Relaxed point defects in ScPtSi (Pnma)

Each is one defect in a periodic cell, named by the atoms that it adds and removes. Nearby atoms may have rearranged, and its site needn't be the most stable one. Unless it was free, the lattice is the bulk crystal's, which may come from another functional.

One Pt vacancy (Pt15Sc16Si16), relaxed in PBEsol:
47
Lattice="-6.5287 0 7.2514 -6.5287 0 -7.2514 6.5287 -8.2467 0" pbc="T T T"
Pt -2.055 -5.186 -6.663
Sc 0.033 -7.216 -5.763
Sc -3.277 -3.117 -5.089
Si -1.282 -5.152 -4.314
Si -7.811 -1.033 -4.314
Pt -5.234 -1.048 -4.242
Pt -1.304 -7.216 -3
Pt -7.848 -3.099 -3.021
Si -5.276 -3.097 -2.968
Pt -1.319 -3.086 -3.021
Si 1.274 -7.216 -2.947
Sc -3.284 -5.153 -2.175
Sc -9.813 -1.032 -2.175
Sc -3.283 -0.958 -2.129
Sc -0.037 -5.129 -1.481
Sc -6.565 -1.056 -1.481
Sc -6.516 -5.134 -1.445
Si -2.017 -7.216 -0.672
Si -8.543 -3.105 -0.679
Si -2.015 -3.08 -0.679
Pt -4.575 -7.216 -0.603
Si 4.755 -7.216 -0.632
Pt -4.582 -3.083 -0.62
Pt -1.952 -5.151 0.6
Si 1.944 -5.221 0.635
Pt -8.481 -1.034 0.6
Si -4.584 -0.964 0.635
Pt -2.055 -0.999 0.588
Si -4.499 -5.141 0.678
Si -11.028 -1.044 0.678
Sc 0.009 -7.216 1.435
Sc -6.53 -3.09 1.453
Sc -0.001 -3.095 1.453
Sc -3.271 -7.216 2.195
Sc 3.262 -7.216 2.175
Sc -3.277 -3.068 2.162
Si -1.272 -5.158 2.952
Pt 1.309 -5.157 3.027
Pt -5.234 -5.137 3.009
Si -7.801 -1.027 2.952
Pt -5.219 -1.028 3.027
Pt -1.33 -7.216 4.242
Si 1.222 -7.216 4.3
Si -5.276 -3.088 4.283
Sc -3.283 -5.227 5.123
Sc -6.516 -1.051 5.807
Pt -4.582 -3.102 6.632
